Relaxed structures from a DFT study of the reaction AlCl3(g) + H* → AlCl2* + HCl(g) (exchange with a surface group; the molecule's Cl atom bonds to the surface group's H atom, and the rest of the molecule stays on the surface) at a surface Ga atom on H-covered GaN(0001)

They can include metastable forms and reference structures, such as a clean host or a free molecule. Learned potentials proposed many of the starting structures, and made any amorphous part.

A slab (AlB3Cl3F9Ga48H18N48), relaxed in r2SCAN+rVV10 with the first 45 atoms held:
130
Lattice="11.0051 0 0 -5.5026 9.5307 0 0 0 27.5" pbc="T T F"
F 3.091 1.156 6
F 8.459 2.099 6
F -0.544 3.099 6
F -2.412 4.332 6
F 2.956 5.276 6
F 4.958 6.276 6
F 3.091 7.509 6
F -2.546 8.453 6
F -0.544 9.453 6
B 3.668 0 6.457
B -1.834 3.177 6.457
B 3.668 6.354 6.457
H 9.171 0 6.987
H 0.917 1.588 6.987
H 6.42 1.588 6.987
H 3.668 3.177 6.987
H 0.917 4.765 6.987
H 6.42 4.765 6.987
H -1.834 6.354 6.987
H -4.585 7.942 6.987
H 0.917 7.942 6.987
N 3.668 0 7.997
N 9.171 0 7.997
N 0.917 1.588 7.997
N 6.42 1.588 7.997
N -1.834 3.177 7.997
N 3.668 3.177 7.997
N 0.917 4.765 7.997
N 6.42 4.765 7.997
N -1.834 6.354 7.997
N 3.668 6.354 7.997
N -4.585 7.942 7.997
N 0.917 7.942 7.997
Ga 1.834 0 8.635
Ga 7.337 0 8.635
Ga -0.917 1.588 8.635
Ga 4.586 1.588 8.635
Ga 1.834 3.177 8.635
Ga 7.337 3.177 8.635
Ga -0.917 4.765 8.635
Ga 4.585 4.765 8.635
Ga -3.668 6.354 8.635
Ga 1.834 6.354 8.635
Ga -0.917 7.942 8.635
Ga 4.585 7.942 8.635
N -0.914 1.585 10.579
N 4.587 1.592 10.579
N 1.835 3.176 10.568
N 7.332 3.177 10.58
N -0.916 4.772 10.58
N 4.587 4.761 10.582
N -3.667 6.355 10.567
N 1.829 6.355 10.581
N -0.915 7.938 10.576
N 4.589 7.945 10.58
N -3.673 9.529 10.576
N 1.832 9.529 10.565
Ga 9.169 -0.001 11.221
Ga 0.919 1.584 11.227
Ga 6.419 1.587 11.225
Ga -1.833 3.179 11.221
Ga 3.669 3.174 11.228
Ga 0.916 4.765 11.222
Ga 6.422 4.769 11.224
Ga -1.834 6.358 11.233
Ga 3.668 6.355 11.222
Ga -4.582 7.943 11.23
Ga 0.912 7.944 11.23
Ga -1.835 9.528 11.222
N 0.923 1.586 13.163
N 6.422 1.581 13.161
N -1.833 3.18 13.184
N 3.665 3.171 13.172
N 0.918 4.76 13.159
N 6.423 4.774 13.162
N -1.838 6.362 13.17
N 3.668 6.355 13.189
N -4.576 7.941 13.165
N 0.91 7.948 13.165
N -1.835 9.527 13.172
N 3.661 9.529 13.155
Ga 4.595 1.581 13.806
Ga 10.1 1.563 13.794
Ga 1.823 3.173 13.832
Ga 7.31 3.176 13.796
Ga 4.602 4.747 13.789
Ga -0.905 4.795 13.805
Ga 1.801 6.357 13.8
Ga -0.915 7.939 13.842
Ga 4.605 7.97 13.8
Ga -3.673 9.528 13.831
Ga 1.834 9.526 13.847
Ga -3.665 6.358 13.858
N 10.091 1.566 15.748
N 4.602 1.593 15.756
N 1.826 3.172 15.759
N 7.317 3.185 15.752
N -0.898 4.786 15.766
N 4.596 4.752 15.776
N -3.668 6.353 15.768
N 1.807 6.351 15.756
N -0.913 7.939 15.785
N 4.597 7.965 15.757
N -3.681 9.529 15.768
N 1.835 9.526 15.755
Ga -1.831 3.178 16.036
Ga 3.659 6.37 16.037
Ga 3.662 0.002 16.283
Ga 3.652 3.159 16.33
Ga 9.142 0 16.517
Ga 0.911 1.583 16.503
Ga 6.448 1.568 16.499
Ga 0.927 4.752 16.523
Ga 6.451 4.789 16.527
Ga -1.852 6.362 16.525
Ga -4.573 7.928 16.522
Ga 0.922 7.964 16.523
H 0.878 1.607 18.044
H 6.443 1.616 18.039
H 3.669 3.124 18.02
H 9.182 0.007 18.062
H 6.388 4.734 18.071
H 0.962 4.757 18.069
H -1.832 6.327 18.072
H 0.963 7.918 18.067
H 6.386 7.929 18.067
Cl 3.673 0.131 18.673
Al 3.674 2.223 19.486
Cl 5.444 2.645 20.496
Cl 1.902 2.651 20.49

A slab (AlB3Cl2F9Ga48H17N48), relaxed in r2SCAN+rVV10 with the first 45 atoms held:
128
Lattice="11.0051 0 0 -5.5026 9.5307 0 0 0 27.5" pbc="T T F"
F 3.091 1.156 6
F 8.459 2.099 6
F -0.544 3.099 6
F -2.412 4.332 6
F 2.956 5.276 6
F 4.958 6.276 6
F 3.091 7.509 6
F -2.546 8.453 6
F -0.544 9.453 6
B 3.668 0 6.457
B -1.834 3.177 6.457
B 3.668 6.354 6.457
H 9.171 0 6.987
H 0.917 1.588 6.987
H 6.42 1.588 6.987
H 3.668 3.177 6.987
H 0.917 4.765 6.987
H 6.42 4.765 6.987
H -1.834 6.354 6.987
H -4.585 7.942 6.987
H 0.917 7.942 6.987
N 3.668 0 7.997
N 9.171 0 7.997
N 0.917 1.588 7.997
N 6.42 1.588 7.997
N -1.834 3.177 7.997
N 3.668 3.177 7.997
N 0.917 4.765 7.997
N 6.42 4.765 7.997
N -1.834 6.354 7.997
N 3.668 6.354 7.997
N -4.585 7.942 7.997
N 0.917 7.942 7.997
Ga 1.834 0 8.635
Ga 7.337 0 8.635
Ga -0.917 1.588 8.635
Ga 4.586 1.588 8.635
Ga 1.834 3.177 8.635
Ga 7.337 3.177 8.635
Ga -0.917 4.765 8.635
Ga 4.585 4.765 8.635
Ga -3.668 6.354 8.635
Ga 1.834 6.354 8.635
Ga -0.917 7.942 8.635
Ga 4.585 7.942 8.635
N 7.336 0 10.568
N 4.589 1.591 10.578
N 10.086 1.583 10.579
N 1.834 3.178 10.566
N 7.332 3.175 10.582
N -0.917 4.77 10.58
N 4.59 4.764 10.575
N -3.668 6.354 10.567
N 1.83 6.356 10.576
N -0.915 7.939 10.583
N 4.588 7.948 10.576
N -3.671 9.526 10.579
Ga 3.669 0.002 11.228
Ga 0.915 1.584 11.213
Ga 6.419 1.585 11.23
Ga -1.835 3.177 11.223
Ga 3.674 3.18 11.22
Ga 0.918 4.771 11.222
Ga 6.42 4.767 11.229
Ga -1.837 6.355 11.228
Ga 3.67 6.356 11.22
Ga 0.919 7.943 11.231
Ga 6.416 7.939 11.232
Ga 3.666 9.526 11.232
N 0.915 1.582 13.144
N 3.67 0.005 13.197
N 6.418 1.582 13.17
N -1.832 3.178 13.193
N 3.672 3.183 13.151
N 0.922 4.772 13.159
N 6.422 4.773 13.162
N -1.841 6.354 13.168
N 3.67 6.357 13.169
N 0.923 7.947 13.168
N 6.416 7.932 13.169
N 3.66 9.522 13.169
Ga 4.595 1.625 13.817
Ga 10.101 1.557 13.797
Ga 1.838 3.168 13.793
Ga 7.305 3.179 13.802
Ga -0.902 4.79 13.796
Ga 4.591 4.764 13.82
Ga 1.836 6.362 13.815
Ga -0.901 7.92 13.807
Ga 4.588 7.946 13.838
Ga -3.699 9.525 13.8
Ga 7.336 -0.001 13.861
Ga 7.333 6.353 13.859
N 1.826 3.156 15.688
N 4.604 4.756 15.746
N 1.807 0.001 15.761
N 4.587 1.624 15.798
N 10.101 1.562 15.758
N 7.317 3.171 15.76
N -0.902 4.782 15.788
N -3.664 6.352 15.773
N 1.827 6.357 15.765
N -0.912 7.925 15.765
N 4.591 7.953 15.778
N 1.829 9.528 15.775
Ga 3.664 0.004 16.045
Ga 9.168 3.163 16.039
Ga 3.686 6.35 16.282
Ga 0.956 4.735 16.353
Ga 0.93 1.611 16.483
Ga 6.436 1.568 16.531
Ga 3.637 3.2 16.534
Ga 6.423 4.779 16.509
Ga -1.866 6.366 16.532
Ga 6.422 7.923 16.523
Ga 0.924 7.958 16.521
Ga 3.648 9.52 16.524
H 0.959 1.69 18.038
H 1.188 4.607 18.008
H 9.181 0.038 18.071
H 6.412 1.613 18.079
H 6.434 4.718 18.058
H -1.796 6.343 18.079
H 0.871 7.922 18.068
H -4.553 7.971 18.07
Cl 3.606 6.235 18.642
Al 2.821 4.09 18.695
Cl 2.429 3.572 20.679
